Relaxed structures from a DFT study of HNMe2 adsorbed on amorphous Si2N2O with 1.7 NH2, 3.4 OH and 3.4 NH per nm²

They can include metastable forms and reference structures, such as a clean host or a free molecule. Learned potentials proposed many of the starting structures, and made any amorphous part.

A slab (C2H31N39O18Si35), relaxed in r2SCAN+rVV10 with the first 43 atoms held:
125
Lattice="10.922 0 0 0.0679 10.7905 0 0 0 33" pbc="T T F"
H 0.708 9.594 5
H 10.115 7.177 5.79
N 0.896 10.101 5.853
H 7.609 5.787 5.981
H 4.85 7.588 6.139
H 3.106 3.447 6.18
H 0.412 4.178 6.151
H 6.426 8.573 6.28
H 3.903 5.499 6.486
H 7.761 3.693 6.649
O 9.733 1.228 6.785
H 4.053 0.94 6.923
N 7.094 8.241 6.956
Si 10.594 10.637 6.956
N 2.712 3.195 7.079
Si 4.576 6.609 7.206
Si 7.427 6.565 7.23
Si 10.137 7.73 7.165
N 9.49 9.339 7.226
N 7.232 0.273 7.261
Si 1.631 9.395 7.302
H 3.095 9.39 7.338
N 7.762 3.068 7.436
Si 1.142 3.917 7.402
H 6.286 0.528 7.525
Si 8.35 1.5 7.583
N 0.922 7.84 7.628
Si 3.59 1.934 7.909
Si 7.85 9.495 7.861
N 6.018 6.035 8.082
N 8.939 6.819 8.06
N 0.775 10.541 8.269
N 3.588 7.161 8.469
O 0.424 2.97 8.571
N 1.164 5.246 8.554
Si 1.85 6.815 8.665
O 4.874 2.335 8.835
O 2.588 1.441 9.069
Si 8.107 3.356 9.133
N 8.503 1.684 9.304
N 9.365 4.446 9.44
Si 9.002 6.091 9.548
Si 0.161 4.258 9.594
Si 1.453 0.444 9.61
N 7.652 9.66 9.619
Si 6.161 5.467 9.727
N 6.688 3.83 9.953
Si 3.835 7.182 10.186
Si 7.769 0.54 10.262
Si 5.568 2.569 10.288
O 10.334 6.612 10.29
N 2.103 7.26 10.345
O 2.445 10.038 10.272
N 7.522 6.311 10.384
O 4.797 5.897 10.498
N 0.42 1.039 10.885
N 6.274 1.119 10.982
O 4.401 8.379 11.135
Si 1.801 8.783 11.065
N 0.13 9.11 11.089
O 4.593 3.384 11.278
N 0.413 4.019 11.323
Si 7.959 9.216 11.335
N 8.797 10.732 11.545
Si 10.42 7.639 11.556
Si 10.465 10.618 11.701
Si 0.82 2.413 11.868
Si 7.994 6.414 12.025
N 8.821 7.912 11.98
N 2.449 2.232 12.285
Si 5.932 0.196 12.471
N 6.645 9.346 12.452
Si 3.662 3.386 12.569
Si 3.988 8.987 12.648
Si 10.744 5.067 12.706
N 0.366 6.733 12.698
N 2.316 8.676 12.71
N 4.316 10.693 12.741
N 8.978 5.156 12.755
O 3.148 4.827 13.083
O 10.907 2.156 13.27
N 6.854 6.445 13.276
O 10.724 10.485 13.327
Si 3.239 1.137 13.38
O 6.589 1.033 13.728
Si 6.432 8.089 13.711
N 4.353 2.442 13.843
Si 1.383 7.668 13.762
N 4.764 8.219 13.948
O 6.749 3.761 13.964
Si 7.715 5.069 13.983
N 0.591 4.576 14.165
Si 0.318 0.899 14.274
Si 5.977 2.388 14.396
H 4.228 7.478 14.395
H 10.87 9.169 14.422
N 2.026 0.691 14.483
H 0.318 3.682 14.543
Si 2.237 5.008 14.457
N 2.346 6.674 14.781
O 0.495 8.491 14.859
O 7.311 8.437 15.058
H 2.241 0.008 15.2
H 3.317 3.351 15.404
H 7.724 7.649 15.441
N 8.313 5.357 15.557
H 9.309 5.537 15.612
O 10.542 1.012 15.69
O 2.832 4.141 15.696
H 2.203 6.918 15.755
H 9.844 0.341 16.095
N 6.145 2.247 16.093
H 8.146 10.06 16.192
H 8.049 4.711 16.288
H 5.914 1.35 16.496
H 9.761 8.388 16.539
H 5.736 2.976 16.662
N 8.898 10.274 16.845
C 9.426 9.014 17.363
H 7.997 1.291 17.488
C 8.356 0.357 17.916
H 8.683 8.472 17.964
H 10.291 9.225 17.994
H 7.625 10.684 18.511
H 9.191 0.58 18.582

A slab (C2H31N39O18Si35), relaxed in r2SCAN+rVV10 with the first 43 atoms held:
125
Lattice="10.922 0 0 0.0679 10.7905 0 0 0 33" pbc="T T F"
H 0.708 9.594 5
H 10.115 7.177 5.79
N 0.896 10.101 5.853
H 7.609 5.787 5.981
H 4.85 7.588 6.139
H 3.106 3.447 6.18
H 0.412 4.178 6.151
H 6.426 8.573 6.28
H 3.903 5.499 6.486
H 7.761 3.693 6.649
O 9.733 1.228 6.785
H 4.053 0.94 6.923
N 7.094 8.241 6.956
Si 10.594 10.637 6.956
N 2.712 3.195 7.079
Si 4.576 6.609 7.206
Si 7.427 6.565 7.23
Si 10.137 7.73 7.165
N 9.49 9.339 7.226
N 7.232 0.273 7.261
Si 1.631 9.395 7.302
H 3.095 9.39 7.338
N 7.762 3.068 7.436
Si 1.142 3.917 7.402
H 6.286 0.528 7.525
Si 8.35 1.5 7.583
N 0.922 7.84 7.628
Si 3.59 1.934 7.909
Si 7.85 9.495 7.861
N 6.018 6.035 8.082
N 8.939 6.819 8.06
N 0.775 10.541 8.269
N 3.588 7.161 8.469
O 0.424 2.97 8.571
N 1.164 5.246 8.554
Si 1.85 6.815 8.665
O 4.874 2.335 8.835
O 2.588 1.441 9.069
Si 8.107 3.356 9.133
N 8.503 1.684 9.304
N 9.365 4.446 9.44
Si 9.002 6.091 9.548
Si 0.161 4.258 9.594
Si 1.452 0.443 9.611
N 7.654 9.66 9.619
Si 6.16 5.467 9.726
N 6.689 3.831 9.953
Si 3.833 7.181 10.187
Si 7.773 0.538 10.262
Si 5.57 2.568 10.286
O 10.332 6.613 10.294
N 2.102 7.261 10.346
O 2.442 10.037 10.275
N 7.521 6.308 10.384
O 4.797 5.896 10.497
N 0.417 1.037 10.886
N 6.278 1.121 10.98
O 4.399 8.376 11.137
Si 1.799 8.783 11.071
N 0.129 9.111 11.1
O 4.596 3.39 11.271
N 0.412 4.022 11.323
Si 7.96 9.214 11.336
N 8.797 10.73 11.547
Si 10.417 7.639 11.562
Si 10.464 10.619 11.715
Si 0.817 2.414 11.862
Si 7.99 6.409 12.026
N 8.816 7.908 11.982
N 2.449 2.237 12.267
N 6.645 9.345 12.449
Si 5.938 0.194 12.466
Si 3.655 3.395 12.555
Si 3.991 8.986 12.65
Si 10.746 5.069 12.708
N 0.362 6.737 12.707
N 2.317 8.676 12.716
N 4.324 10.693 12.727
N 8.978 5.152 12.759
O 3.145 4.835 13.074
O 10.912 2.158 13.266
N 6.851 6.438 13.279
O 10.715 10.494 13.341
Si 3.243 1.136 13.352
O 6.587 1.043 13.725
Si 6.438 8.091 13.718
N 4.348 2.449 13.825
Si 1.376 7.677 13.774
O 6.771 3.76 14.033
Si 7.729 5.08 13.998
N 4.77 8.226 13.952
N 0.594 4.576 14.167
Si 0.339 0.904 14.275
Si 5.96 2.39 14.388
H 4.232 7.491 14.406
N 2.046 0.667 14.45
H 0.338 3.669 14.527
Si 2.239 5.015 14.452
H 10.833 9.148 14.507
N 2.349 6.679 14.784
O 0.499 8.48 14.893
O 7.317 8.444 15.053
H 2.325 10.744 15.138
H 3.308 3.345 15.383
H 7.817 7.692 15.4
N 8.363 5.394 15.551
H 9.363 5.548 15.601
O 10.678 1.03 15.73
O 2.843 4.143 15.686
H 2.195 6.915 15.757
N 6.054 2.216 16.104
H 9.732 1.056 16.22
H 8.047 4.857 16.343
H 5.618 1.371 16.456
H 5.68 2.997 16.631
H 7.862 10.067 16.65
H 7.833 1.613 16.76
N 8.633 1.123 17.168
C 8.294 10.557 17.522
H 9.174 9.988 17.832
H 9.427 2.883 17.974
C 9.147 1.882 18.302
H 7.568 10.545 18.345
H 10.045 1.394 18.685
H 8.419 1.961 19.119

A slab (C2H31N39O18Si35), relaxed in r2SCAN+rVV10 with the first 43 atoms held:
125
Lattice="10.922 0 0 0.0679 10.7905 0 0 0 33" pbc="T T F"
H 0.708 9.594 5
H 10.115 7.177 5.79
N 0.896 10.101 5.853
H 7.609 5.787 5.981
H 4.85 7.588 6.139
H 3.106 3.447 6.18
H 0.412 4.178 6.151
H 6.426 8.573 6.28
H 3.903 5.499 6.486
H 7.761 3.693 6.649
O 9.733 1.228 6.785
H 4.053 0.94 6.923
N 7.094 8.241 6.956
Si 10.594 10.637 6.956
N 2.712 3.195 7.079
Si 4.576 6.609 7.206
Si 7.427 6.565 7.23
Si 10.137 7.73 7.165
N 9.49 9.339 7.226
N 7.232 0.273 7.261
Si 1.631 9.395 7.302
H 3.095 9.39 7.338
N 7.762 3.068 7.436
Si 1.142 3.917 7.402
H 6.286 0.528 7.525
Si 8.35 1.5 7.583
N 0.922 7.84 7.628
Si 3.59 1.934 7.909
Si 7.85 9.495 7.861
N 6.018 6.035 8.082
N 8.939 6.819 8.06
N 0.775 10.541 8.269
N 3.588 7.161 8.469
O 0.424 2.97 8.571
N 1.164 5.246 8.554
Si 1.85 6.815 8.665
O 4.874 2.335 8.835
O 2.588 1.441 9.069
Si 8.107 3.356 9.133
N 8.503 1.684 9.304
N 9.365 4.446 9.44
Si 9.002 6.091 9.548
Si 0.161 4.258 9.594
Si 1.454 0.443 9.61
N 7.651 9.658 9.618
Si 6.158 5.463 9.725
N 6.686 3.827 9.954
Si 3.833 7.179 10.188
Si 7.766 0.538 10.259
Si 5.566 2.564 10.294
O 10.332 6.614 10.292
N 2.102 7.261 10.346
O 2.443 10.037 10.273
N 7.52 6.311 10.371
O 4.792 5.889 10.494
N 0.424 1.042 10.888
N 6.267 1.108 10.976
O 4.397 8.373 11.142
Si 1.799 8.783 11.068
N 0.128 9.112 11.094
O 4.605 3.367 11.311
N 0.42 4.022 11.322
Si 7.956 9.215 11.334
N 8.794 10.732 11.543
Si 10.416 7.641 11.558
Si 10.462 10.622 11.7
Si 0.827 2.417 11.869
Si 7.99 6.411 12.008
N 8.815 7.91 11.98
N 2.451 2.231 12.306
Si 5.927 0.187 12.471
N 6.641 9.336 12.453
Si 3.667 3.379 12.6
Si 10.748 5.073 12.703
N 8.986 5.167 12.747
N 0.367 6.738 12.697
N 2.312 8.678 12.715
Si 3.985 8.984 12.656
N 4.31 10.69 12.751
O 3.158 4.822 13.112
N 6.815 6.408 13.222
O 10.902 2.168 13.264
O 10.713 10.496 13.329
Si 3.231 1.129 13.401
O 6.583 1.03 13.716
Si 6.428 8.056 13.693
Si 1.374 7.673 13.767
N 4.342 2.432 13.89
O 6.819 3.694 13.855
Si 7.7 5.051 13.938
N 4.766 8.212 13.952
N 0.583 4.583 14.167
Si 0.299 0.916 14.275
Si 5.981 2.396 14.384
H 4.227 7.474 14.401
H 10.874 9.19 14.39
N 2.006 0.687 14.496
H 0.321 3.68 14.53
Si 2.227 5.013 14.473
N 2.333 6.683 14.788
O 0.472 8.504 14.85
O 7.347 8.311 15.033
H 2.279 10.785 15.207
H 7.704 7.465 15.363
H 3.383 3.43 15.464
N 8.241 5.396 15.527
O 10.476 1.048 15.669
O 2.789 4.151 15.727
H 9.245 5.428 15.653
H 2.207 6.926 15.763
H 8.911 9.288 15.963
H 9.878 0.273 16.064
N 6.089 2.448 16.087
H 7.801 4.915 16.299
H 7.199 0.002 16.43
H 7.007 2.351 16.498
H 5.427 1.91 16.628
N 9.151 9.946 16.702
H 10.868 8.882 17.223
C 7.895 10.45 17.249
C 9.984 9.292 17.707
H 7.349 9.678 17.807
H 8.036 0.493 17.925
H 9.449 8.485 18.225
H 10.294 10.03 18.45

A slab (C2H31N39O18Si35), relaxed in r2SCAN+rVV10 with the first 43 atoms held:
125
Lattice="10.922 0 0 0.0679 10.7905 0 0 0 33" pbc="T T F"
H 0.708 9.594 5
H 10.115 7.177 5.79
N 0.896 10.101 5.853
H 7.609 5.787 5.981
H 4.85 7.588 6.139
H 3.106 3.447 6.18
H 0.412 4.178 6.151
H 6.426 8.573 6.28
H 3.903 5.499 6.486
H 7.761 3.693 6.649
O 9.733 1.228 6.785
H 4.053 0.94 6.923
N 7.094 8.241 6.956
Si 10.594 10.637 6.956
N 2.712 3.195 7.079
Si 4.576 6.609 7.206
Si 7.427 6.565 7.23
Si 10.137 7.73 7.165
N 9.49 9.339 7.226
N 7.232 0.273 7.261
Si 1.631 9.395 7.302
H 3.095 9.39 7.338
N 7.762 3.068 7.436
Si 1.142 3.917 7.402
H 6.286 0.528 7.525
Si 8.35 1.5 7.583
N 0.922 7.84 7.628
Si 3.59 1.934 7.909
Si 7.85 9.495 7.861
N 6.018 6.035 8.082
N 8.939 6.819 8.06
N 0.775 10.541 8.269
N 3.588 7.161 8.469
O 0.424 2.97 8.571
N 1.164 5.246 8.554
Si 1.85 6.815 8.665
O 4.874 2.335 8.835
O 2.588 1.441 9.069
Si 8.107 3.356 9.133
N 8.503 1.684 9.304
N 9.365 4.446 9.44
Si 9.002 6.091 9.548
Si 0.161 4.258 9.594
Si 1.459 0.44 9.607
N 7.654 9.656 9.612
Si 6.165 5.467 9.732
N 6.687 3.828 9.954
Si 3.835 7.171 10.186
Si 7.765 0.535 10.254
Si 5.568 2.565 10.289
O 10.337 6.611 10.288
N 2.103 7.254 10.346
O 2.452 10.035 10.266
N 7.525 6.31 10.396
O 4.795 5.885 10.498
N 0.431 1.041 10.884
N 6.265 1.106 10.965
O 4.396 8.37 11.133
Si 1.812 8.78 11.062
N 0.141 9.107 11.084
O 4.589 3.358 11.293
N 0.417 4.022 11.322
Si 7.956 9.207 11.324
N 8.798 10.727 11.534
Si 10.428 7.636 11.553
Si 10.464 10.615 11.674
Si 0.829 2.422 11.861
Si 8.009 6.418 12.043
N 8.832 7.918 11.98
N 2.445 2.229 12.327
Si 5.921 0.172 12.446
N 6.628 9.329 12.417
Si 3.679 3.369 12.599
Si 10.734 5.067 12.72
N 0.368 6.732 12.703
N 2.322 8.669 12.709
Si 3.998 8.971 12.652
N 4.304 10.681 12.744
N 8.977 5.155 12.771
O 3.181 4.816 13.11
O 10.892 2.159 13.255
N 6.88 6.47 13.305
O 10.717 10.488 13.31
Si 3.243 1.124 13.408
O 6.598 0.991 13.695
O 6.759 3.699 13.743
Si 6.454 8.114 13.735
Si 1.395 7.658 13.758
N 4.365 2.414 13.878
Si 7.659 5.039 13.976
N 4.777 8.216 13.954
Si 0.329 0.902 14.228
N 0.612 4.563 14.154
Si 6.027 2.371 14.339
H 4.258 7.464 14.401
H 10.929 9.213 14.352
N 2.009 0.681 14.517
Si 2.247 4.999 14.468
H 0.309 3.703 14.582
N 2.343 6.668 14.785
O 0.519 8.534 14.835
O 7.303 8.584 15.039
H 2.272 10.741 15.193
H 3.356 3.376 15.45
H 7.942 7.995 15.478
H 9.529 0.956 15.625
N 7.99 5.144 15.621
O 10.491 0.987 15.656
O 2.819 4.138 15.722
H 2.245 6.924 15.761
N 6.379 2.293 16.01
H 8.455 5.961 16.007
H 8.163 4.301 16.148
H 10.024 8.131 16.116
H 6.195 1.421 16.484
H 6.112 3.072 16.595
H 10.713 5.971 16.577
N 9.439 7.624 16.777
H 8.358 9.339 17.309
C 10.295 6.596 17.367
C 8.937 8.55 17.79
H 9.706 5.961 18.034
H 0.197 7.025 17.956
H 9.743 9.008 18.379
H 8.276 8.015 18.475
